Relaxed surfaces of AlCu4Zn (Amm2)

Miller indices refer to the conventional cell with roughly a = 4.2 Å, b = 7.8 Å, c = 4.4 Å. A slab's termination, or an adsorbate's site, needn't be the most stable one. Unless it was free, the lattice is the bulk crystal's, which may come from another functional.

A (001) slab (4 Al, 16 Cu and 4 Zn atoms), relaxed in RPBE with the first 12 atoms held:
24
Lattice="4.3279 0 0 0 8.0678 0 0 0 21.5283" pbc="T T F"
Al 0 0 5.888
Cu 0 2.69 5.905
Cu 0 5.378 5.905
Zn 2.164 4.034 6.135
Cu 2.164 1.334 6.376
Cu 2.164 6.734 6.376
Cu 0 1.361 8.076
Al 0 4.034 8.115
Cu 0 6.707 8.076
Zn 2.164 0 8.666
Cu 2.164 2.69 8.696
Cu 2.164 5.378 8.696
Cu 0 2.687 10.347
Cu 0 5.381 10.347
Al 0 0 10.368
Zn 2.164 4.034 10.91
Cu 2.164 1.338 10.958
Cu 2.164 6.73 10.958
Cu 0 1.368 12.619
Cu 0 6.7 12.619
Al 0 4.034 12.783
Cu 2.164 2.7 13.133
Cu 2.164 5.368 13.133
Zn 2.164 0 13.219

A (001) slab (4 Al, 16 Cu and 4 Zn atoms), relaxed in RPBE with the first 12 atoms held:
24
Lattice="4.3279 0 0 0 8.0678 0 0 0 21.5283" pbc="T T F"
Zn 2.164 0 5.815
Cu 2.164 2.698 5.891
Cu 2.164 5.37 5.891
Al 0 4.034 6.247
Cu 0 1.371 6.411
Cu 0 6.697 6.411
Cu 2.164 1.344 8.076
Zn 2.164 4.034 8.106
Cu 2.164 6.724 8.076
Al 0 0 8.657
Cu 0 2.673 8.696
Cu 0 5.395 8.696
Zn 2.164 0 10.378
Cu 2.164 2.703 10.354
Cu 2.164 5.364 10.354
Cu 0 1.355 10.912
Al 0 4.034 10.943
Cu 0 6.713 10.912
Cu 2.164 1.335 12.654
Cu 2.164 6.732 12.654
Zn 2.164 4.034 12.9
Al 0 0 13.118
Cu 0 2.678 13.114
Cu 0 5.39 13.114

A (001) slab with H added as an adsorbate (8 Al, 32 Cu, 1 H and 8 Zn atoms), relaxed in RPBE with the first 24 atoms held:
49
Lattice="-8.6557 0 0 -4.3279 -8.0678 0 0 0 21.5283" pbc="T T F"
Cu -8.656 -5.378 5.905
Cu -4.328 -5.378 5.905
Cu -8.656 -2.69 5.905
Cu -4.328 -2.69 5.905
Al -4.328 0 5.888
Al 0 0 5.888
Zn -6.492 -4.034 6.135
Zn -2.164 -4.034 6.135
Cu -10.82 -6.734 6.376
Cu -6.492 -6.734 6.376
Cu -6.492 -1.334 6.376
Cu -2.164 -1.334 6.376
Cu -8.656 -6.707 8.076
Cu -4.328 -6.707 8.076
Al -8.656 -4.034 8.115
Al -4.328 -4.034 8.115
Cu -8.656 -1.361 8.076
Cu -4.328 -1.361 8.076
Cu -10.82 -5.378 8.696
Cu -6.492 -5.378 8.696
Cu -6.492 -2.69 8.696
Cu -2.164 -2.69 8.696
Zn -6.492 0 8.666
Zn -2.164 0 8.666
Cu -8.646 -5.384 10.342
Cu -8.679 -2.692 10.337
Cu -4.34 -2.675 10.335
Al -4.331 -8.056 10.385
Cu -4.332 -5.393 10.361
Al -4.32 -0.001 10.36
Cu -10.804 -6.729 10.92
Zn -2.177 -4.055 10.927
Zn -6.509 -4.012 10.906
Cu -6.479 -6.729 10.98
Cu -6.509 -1.312 10.974
Cu -2.18 -1.349 10.959
Cu -8.672 -6.7 12.587
Cu -8.691 -1.404 12.591
Cu -4.36 -1.344 12.616
Cu -4.354 -6.688 12.663
Al -4.368 -3.987 12.736
Al -8.698 -4.047 12.788
Cu -6.526 -5.341 13.124
Cu -2.205 -2.702 13.137
Cu -10.867 -5.363 13.192
Cu -6.537 -2.687 13.159
Zn -2.196 -0.011 13.221
Zn -6.489 -0.065 13.26
H -11.786 -6.64 13.903

A (001) slab with H added as an adsorbate (8 Al, 32 Cu, 1 H and 8 Zn atoms), relaxed in RPBE with the first 24 atoms held:
49
Lattice="-8.6557 0 0 -4.3279 -8.0678 0 0 0 21.5283" pbc="T T F"
Cu -8.656 -5.378 5.905
Cu -4.328 -5.378 5.905
Cu -8.656 -2.69 5.905
Cu -4.328 -2.69 5.905
Al -4.328 0 5.888
Al 0 0 5.888
Zn -6.492 -4.034 6.135
Zn -2.164 -4.034 6.135
Cu -10.82 -6.734 6.376
Cu -6.492 -6.734 6.376
Cu -6.492 -1.334 6.376
Cu -2.164 -1.334 6.376
Cu -8.656 -6.707 8.076
Cu -4.328 -6.707 8.076
Al -8.656 -4.034 8.115
Al -4.328 -4.034 8.115
Cu -8.656 -1.361 8.076
Cu -4.328 -1.361 8.076
Cu -10.82 -5.378 8.696
Cu -6.492 -5.378 8.696
Cu -6.492 -2.69 8.696
Cu -2.164 -2.69 8.696
Zn -6.492 0 8.666
Zn -2.164 0 8.666
Cu -4.325 -5.378 10.343
Cu -8.653 -2.69 10.343
Cu -8.649 -5.409 10.369
Cu -4.321 -2.659 10.369
Al -8.653 0 10.356
Al -4.323 0 10.365
Zn -10.813 -4.035 10.887
Zn -6.485 -4.032 10.887
Cu -10.816 -6.736 10.96
Cu -6.481 -6.737 10.968
Cu -6.488 -1.332 10.96
Cu -2.153 -1.331 10.968
Cu -4.292 -6.687 12.613
Cu -8.62 -1.381 12.613
Cu -8.634 -6.715 12.66
Cu -4.306 -1.353 12.66
Al -8.638 -4.066 12.755
Al -4.31 -4.002 12.755
Cu -6.444 -5.361 13.116
Cu -10.824 -5.345 13.114
Cu -6.496 -2.723 13.114
Cu -2.117 -2.707 13.116
Zn -6.514 0 13.221
Zn -2.076 0 13.208
H -4.548 0 13.708

A (001) slab with H added as an adsorbate (8 Al, 32 Cu, 1 H and 8 Zn atoms), relaxed in RPBE with the first 24 atoms held:
49
Lattice="-8.6557 0 0 -4.3279 -8.0678 0 0 0 21.5283" pbc="T T F"
Zn -6.492 0 5.815
Zn -2.164 0 5.815
Cu -10.82 -5.37 5.891
Cu -6.492 -5.37 5.891
Cu -6.492 -2.698 5.891
Cu -2.164 -2.698 5.891
Al -8.656 -4.034 6.247
Al -4.328 -4.034 6.247
Cu -8.656 -6.697 6.411
Cu -4.328 -6.697 6.411
Cu -8.656 -1.371 6.411
Cu -4.328 -1.371 6.411
Cu -10.82 -6.724 8.076
Cu -6.492 -6.724 8.076
Zn -6.492 -4.034 8.106
Zn -2.164 -4.034 8.106
Cu -6.492 -1.344 8.076
Cu -2.164 -1.344 8.076
Cu -8.656 -5.395 8.696
Cu -4.328 -5.395 8.696
Cu -8.656 -2.673 8.696
Cu -4.328 -2.673 8.696
Al -4.328 0 8.657
Al 0 0 8.657
Cu -6.488 -2.694 10.338
Cu -10.811 -5.359 10.356
Cu -6.48 -5.371 10.357
Cu -2.154 -2.702 10.358
Zn -6.49 -0.002 10.376
Zn -2.158 -0.033 10.39
Cu -8.638 -6.719 10.889
Cu -4.322 -6.715 10.886
Al -8.631 -4.037 10.93
Al -4.326 -4.027 10.947
Cu -8.649 -1.362 10.929
Cu -4.322 -1.364 10.917
Cu -6.446 -6.751 12.63
Cu -10.771 -6.735 12.646
Cu -6.415 -1.339 12.649
Cu -2.105 -1.327 12.717
Zn -10.763 -4.108 12.842
Zn -6.407 -4.042 12.881
Al -12.91 -8.067 13.106
Al -8.618 -8.042 13.099
Cu -8.576 -5.391 13.088
Cu -4.288 -5.433 13.085
Cu -8.555 -2.696 13.095
Cu -4.248 -2.667 13.164
H -2.639 -2.544 13.807

A (001) slab with H added as an adsorbate (8 Al, 32 Cu, 1 H and 8 Zn atoms), relaxed in RPBE with the first 24 atoms held:
49
Lattice="-8.6557 0 0 -4.3279 -8.0678 0 0 0 21.5283" pbc="T T F"
Cu -8.656 -5.378 5.905
Cu -4.328 -5.378 5.905
Cu -8.656 -2.69 5.905
Cu -4.328 -2.69 5.905
Al -4.328 0 5.888
Al 0 0 5.888
Zn -6.492 -4.034 6.135
Zn -2.164 -4.034 6.135
Cu -10.82 -6.734 6.376
Cu -6.492 -6.734 6.376
Cu -6.492 -1.334 6.376
Cu -2.164 -1.334 6.376
Cu -8.656 -6.707 8.076
Cu -4.328 -6.707 8.076
Al -8.656 -4.034 8.115
Al -4.328 -4.034 8.115
Cu -8.656 -1.361 8.076
Cu -4.328 -1.361 8.076
Cu -10.82 -5.378 8.696
Cu -6.492 -5.378 8.696
Cu -6.492 -2.69 8.696
Cu -2.164 -2.69 8.696
Zn -6.492 0 8.666
Zn -2.164 0 8.666
Cu -8.656 -5.37 10.347
Cu -4.328 -5.4 10.322
Cu -8.656 -2.68 10.346
Cu -4.328 -2.688 10.346
Al -8.656 -0.007 10.37
Al -4.328 -0.013 10.377
Cu -10.815 -6.728 10.934
Cu -6.496 -6.728 10.934
Zn -6.493 -4.025 10.922
Zn -2.163 -4.025 10.922
Cu -6.49 -1.343 10.972
Cu -2.165 -1.343 10.972
Cu -8.656 -6.686 12.598
Cu -4.328 -6.709 12.608
Cu -8.656 -1.366 12.632
Cu -4.328 -1.336 12.624
Al -4.328 -4.097 12.726
Al -8.656 -4.026 12.796
Cu -10.811 -5.378 13.125
Cu -6.5 -5.378 13.125
Zn -10.838 -8.042 13.208
Zn -6.473 -8.042 13.208
Cu -6.483 -2.699 13.163
Cu -2.173 -2.699 13.163
H -4.328 -2.535 13.79

A (001) slab with CH3 added as an adsorbate (8 Al, 1 C, 32 Cu, 3 H and 8 Zn atoms), relaxed in RPBE with the first 24 atoms held:
52
Lattice="-8.6557 0 0 -4.3279 -8.0678 0 0 0 21.5283" pbc="T T F"
Zn -6.492 0 5.815
Zn -2.164 0 5.815
Cu -10.82 -5.37 5.891
Cu -6.492 -5.37 5.891
Cu -6.492 -2.698 5.891
Cu -2.164 -2.698 5.891
Al -8.656 -4.034 6.247
Al -4.328 -4.034 6.247
Cu -8.656 -6.697 6.411
Cu -4.328 -6.697 6.411
Cu -8.656 -1.371 6.411
Cu -4.328 -1.371 6.411
Cu -10.82 -6.724 8.076
Cu -6.492 -6.724 8.076
Zn -6.492 -4.034 8.106
Zn -2.164 -4.034 8.106
Cu -6.492 -1.344 8.076
Cu -2.164 -1.344 8.076
Cu -8.656 -5.395 8.696
Cu -4.328 -5.395 8.696
Cu -8.656 -2.673 8.696
Cu -4.328 -2.673 8.696
Al -4.328 0 8.657
Al 0 0 8.657
Cu -10.835 -5.373 10.344
Cu -6.476 -5.373 10.344
Cu -6.507 -2.695 10.344
Cu -2.149 -2.695 10.344
Zn -6.495 0 10.341
Zn -2.161 0 10.341
Cu -8.656 -6.715 10.897
Al -8.656 -4.047 10.925
Al -4.328 -4.021 10.926
Cu -4.328 -1.353 10.897
Cu -4.328 -6.757 11.036
Cu -8.656 -1.312 11.036
Cu -10.834 -6.741 12.603
Cu -6.478 -6.741 12.603
Cu -6.506 -1.328 12.603
Cu -2.15 -1.328 12.603
Zn -6.492 -4.035 12.886
Zn -2.164 -4.035 12.885
Cu -8.656 -5.414 13.107
Cu -4.328 -5.333 13.102
Cu -8.656 -2.736 13.101
Cu -4.328 -2.655 13.107
Al -4.328 0 13.107
Al -8.656 -0.002 13.531
C -8.657 -0.011 15.548
H -12.088 -7.573 15.934
H -5.219 -7.562 15.933
H -8.663 -1.042 15.935

A (001) slab (8 Al, 32 Cu and 8 Zn atoms), relaxed in RPBE with the first 24 atoms held:
48
Lattice="-8.6557 0 0 -4.3279 -8.0678 0 0 0 21.5283" pbc="T T F"
Zn -6.492 0 5.815
Zn -2.164 0 5.815
Cu -10.82 -5.37 5.891
Cu -6.492 -5.37 5.891
Cu -6.492 -2.698 5.891
Cu -2.164 -2.698 5.891
Al -8.656 -4.034 6.247
Al -4.328 -4.034 6.247
Cu -8.656 -6.697 6.411
Cu -4.328 -6.697 6.411
Cu -8.656 -1.371 6.411
Cu -4.328 -1.371 6.411
Cu -10.82 -6.724 8.076
Cu -6.492 -6.724 8.076
Zn -6.492 -4.034 8.106
Zn -2.164 -4.034 8.106
Cu -6.492 -1.344 8.076
Cu -2.164 -1.344 8.076
Cu -8.656 -5.395 8.696
Cu -4.328 -5.395 8.696
Cu -8.656 -2.673 8.696
Cu -4.328 -2.673 8.696
Al -4.328 0 8.657
Al 0 0 8.657
Cu -10.82 -5.371 10.35
Cu -6.492 -5.371 10.35
Cu -6.492 -2.697 10.35
Cu -2.164 -2.697 10.35
Zn -6.491 0 10.366
Zn -2.165 0 10.366
Cu -8.656 -6.714 10.92
Cu -4.328 -6.715 10.92
Al -8.656 -4.034 10.94
Al -4.328 -4.034 10.94
Cu -8.656 -1.353 10.92
Cu -4.328 -1.354 10.92
Cu -10.819 -6.735 12.642
Cu -6.492 -6.735 12.642
Cu -6.492 -1.333 12.642
Cu -2.164 -1.333 12.642
Zn -6.492 -4.034 12.883
Zn -2.164 -4.034 12.883
Cu -8.656 -5.389 13.118
Cu -4.328 -5.39 13.119
Cu -8.656 -2.678 13.119
Cu -4.328 -2.678 13.118
Al -4.328 0 13.131
Al 0 0 13.132

A (100) slab (2 Al, 8 Cu and 2 Zn atoms), relaxed in RPBE with the first 6 atoms held:
12
Lattice="4.5123 0 0 2.2561 4.0339 0 0 0 20.6318" pbc="T T F"
Zn 2.864 0 5.635
Cu 5.113 1.324 5.839
Cu 2.857 2.709 5.839
Al 0.022 0 7.984
Cu 2.24 1.361 7.984
Cu 4.496 2.673 7.984
Zn 2.848 0 10.148
Cu 5.117 1.332 10.173
Cu 2.861 2.701 10.173
Cu 2.27 1.342 12.332
Cu 4.526 2.692 12.332
Al 0.018 0 12.417

A (100) slab with H added as an adsorbate (6 Al, 24 Cu, 1 H and 6 Zn atoms), relaxed in RPBE with the first 18 atoms held:
37
Lattice="6.7684 4.0339 0 -6.7684 4.0339 0 0 0 20.6318" pbc="T T F"
Zn -3.905 4.034 5.635
Zn 0.608 4.034 5.635
Zn 5.12 4.034 5.635
Cu 0.601 1.324 5.839
Cu -1.655 2.709 5.839
Cu 2.857 2.709 5.839
Cu -1.655 5.358 5.839
Cu 2.857 5.358 5.839
Cu 0.601 6.743 5.839
Cu -2.273 1.361 7.984
Cu 2.24 1.361 7.984
Cu -0.017 2.673 7.984
Al -6.746 4.034 7.984
Al -2.234 4.034 7.984
Al 2.278 4.034 7.984
Cu -0.017 5.395 7.984
Cu -2.273 6.707 7.984
Cu 2.24 6.707 7.984
Zn -3.949 4.034 10.113
Zn 0.563 4.034 10.121
Zn 5.07 4.034 10.096
Cu 0.582 1.33 10.18
Cu -1.686 2.696 10.171
Cu 2.825 2.695 10.194
Cu -1.686 5.371 10.171
Cu 2.825 5.373 10.194
Cu 0.582 6.738 10.18
Cu -0.007 2.684 12.345
Cu 4.495 2.711 12.299
Al -2.191 4.034 12.349
Cu -0.007 5.384 12.345
Cu 4.495 5.356 12.299
Cu 2.23 1.344 12.369
Al 2.234 4.034 12.417
Al 6.714 4.034 12.379
Cu 2.23 6.724 12.369
H -3.86 4.034 13.255

A (100) slab with H added as an adsorbate (6 Al, 24 Cu, 1 H and 6 Zn atoms), relaxed in RPBE with the first 18 atoms held:
37
Lattice="6.7684 4.0339 0 -6.7684 4.0339 0 0 0 20.6318" pbc="T T F"
Al -6.753 4.034 5.739
Al -2.24 4.034 5.739
Al 2.272 4.034 5.739
Cu -2.248 1.345 5.809
Cu -4.504 2.689 5.809
Cu 0.008 2.689 5.809
Cu -4.504 5.379 5.809
Cu 0.008 5.379 5.809
Cu -2.248 6.723 5.809
Cu 0.603 1.344 7.984
Cu -1.653 2.69 7.984
Cu 2.859 2.69 7.984
Zn -3.939 4.034 7.984
Zn 0.573 4.034 7.984
Zn 5.085 4.034 7.984
Cu -1.653 5.378 7.984
Cu 2.859 5.378 7.984
Cu 0.603 6.724 7.984
Al -6.737 4.034 10.101
Al -2.225 4.034 10.104
Al 2.278 4.034 10.118
Cu -2.248 1.349 10.172
Cu 2.25 1.349 10.172
Cu 0.007 2.674 10.191
Cu 0.007 5.393 10.191
Cu -2.248 6.719 10.172
Cu 2.25 6.719 10.172
Cu 0.589 1.326 12.322
Cu -1.675 2.728 12.273
Cu 2.83 2.7 12.294
Cu -1.675 5.34 12.273
Cu 2.83 5.368 12.294
Cu 0.589 6.742 12.322
Zn 5.02 4.034 12.442
Zn -3.886 4.034 12.457
Zn 0.593 4.034 12.518
H 6.764 4.034 13.256

A (100) slab with H added as an adsorbate (6 Al, 24 Cu, 1 H and 6 Zn atoms), relaxed in RPBE with the first 18 atoms held:
37
Lattice="6.7684 4.0339 0 -6.7684 4.0339 0 0 0 20.6318" pbc="T T F"
Zn -3.905 4.034 5.635
Zn 0.608 4.034 5.635
Zn 5.12 4.034 5.635
Cu 0.601 1.324 5.839
Cu -1.655 2.709 5.839
Cu 2.857 2.709 5.839
Cu -1.655 5.358 5.839
Cu 2.857 5.358 5.839
Cu 0.601 6.743 5.839
Cu -2.273 1.361 7.984
Cu 2.24 1.361 7.984
Cu -0.017 2.673 7.984
Al -6.746 4.034 7.984
Al -2.234 4.034 7.984
Al 2.278 4.034 7.984
Cu -0.017 5.395 7.984
Cu -2.273 6.707 7.984
Cu 2.24 6.707 7.984
Cu -1.668 2.695 10.147
Zn -3.94 4.034 10.141
Zn 0.574 4.034 10.117
Zn 5.054 4.034 10.116
Cu -1.668 5.373 10.147
Cu 0.588 1.317 10.185
Cu 2.826 2.686 10.218
Cu 2.826 5.382 10.218
Cu 0.588 6.751 10.185
Cu 0.002 2.703 12.308
Cu 4.512 2.693 12.342
Cu 0.002 5.365 12.308
Cu 4.512 5.375 12.342
Cu -4.5 2.692 12.408
Al -2.205 4.034 12.357
Al 2.258 4.034 12.426
Al 6.73 4.034 12.387
Cu -4.5 5.376 12.408
H -5.115 4.034 13.327

A (100) slab with CH3 added as an adsorbate (6 Al, 1 C, 24 Cu, 3 H and 6 Zn atoms), relaxed in RPBE with the first 18 atoms held:
40
Lattice="6.7684 4.0339 0 -6.7684 4.0339 0 0 0 20.6318" pbc="T T F"
Zn -3.905 4.034 5.635
Zn 0.608 4.034 5.635
Zn 5.12 4.034 5.635
Cu 0.601 1.324 5.839
Cu -1.655 2.709 5.839
Cu 2.857 2.709 5.839
Cu -1.655 5.358 5.839
Cu 2.857 5.358 5.839
Cu 0.601 6.743 5.839
Cu -2.273 1.361 7.984
Cu 2.24 1.361 7.984
Cu -0.017 2.673 7.984
Al -6.746 4.034 7.984
Al -2.234 4.034 7.984
Al 2.278 4.034 7.984
Cu -0.017 5.395 7.984
Cu -2.273 6.707 7.984
Cu 2.24 6.707 7.984
Cu -1.664 2.708 10.148
Cu 2.845 2.702 10.125
Zn -3.935 4.034 10.105
Zn 0.585 4.034 10.095
Zn 5.097 4.034 10.149
Cu -1.664 5.36 10.148
Cu 2.845 5.365 10.125
Cu 0.575 1.313 10.241
Cu 0.575 6.755 10.241
Cu 2.243 1.343 12.263
Cu -0.03 2.725 12.286
Cu 4.478 2.684 12.256
Cu -0.03 5.343 12.286
Cu 4.478 5.384 12.256
Cu 2.243 6.725 12.263
Al -2.289 4.034 12.396
Al 2.244 4.034 12.37
Al 6.743 4.034 12.793
C -6.757 4.034 14.828
H -0.502 0.894 15.21
H -5.721 4.034 15.197
H -0.502 7.174 15.21

A (100) slab (6 Al, 24 Cu and 6 Zn atoms), relaxed in RPBE with the first 18 atoms held:
36
Lattice="6.7684 4.0339 0 -6.7684 4.0339 0 0 0 20.6318" pbc="T T F"
Zn -3.905 4.034 5.635
Zn 0.608 4.034 5.635
Zn 5.12 4.034 5.635
Cu 0.601 1.324 5.839
Cu -1.655 2.709 5.839
Cu 2.857 2.709 5.839
Cu -1.655 5.358 5.839
Cu 2.857 5.358 5.839
Cu 0.601 6.743 5.839
Cu -2.273 1.361 7.984
Cu 2.24 1.361 7.984
Cu -0.017 2.673 7.984
Al -6.746 4.034 7.984
Al -2.234 4.034 7.984
Al 2.278 4.034 7.984
Cu -0.017 5.395 7.984
Cu -2.273 6.707 7.984
Cu 2.24 6.707 7.984
Zn -3.939 4.034 10.131
Zn 0.574 4.034 10.131
Zn 5.085 4.034 10.131
Cu 0.584 1.332 10.172
Cu -1.672 2.702 10.172
Cu 2.84 2.702 10.172
Cu -1.672 5.366 10.172
Cu 2.84 5.366 10.172
Cu 0.584 6.736 10.172
Cu 2.223 1.337 12.334
Cu -0.034 2.697 12.334
Cu 4.479 2.697 12.334
Cu -0.034 5.37 12.334
Cu 4.479 5.371 12.334
Cu 2.223 6.731 12.334
Al -2.29 4.034 12.41
Al 2.222 4.034 12.41
Al 6.735 4.034 12.409
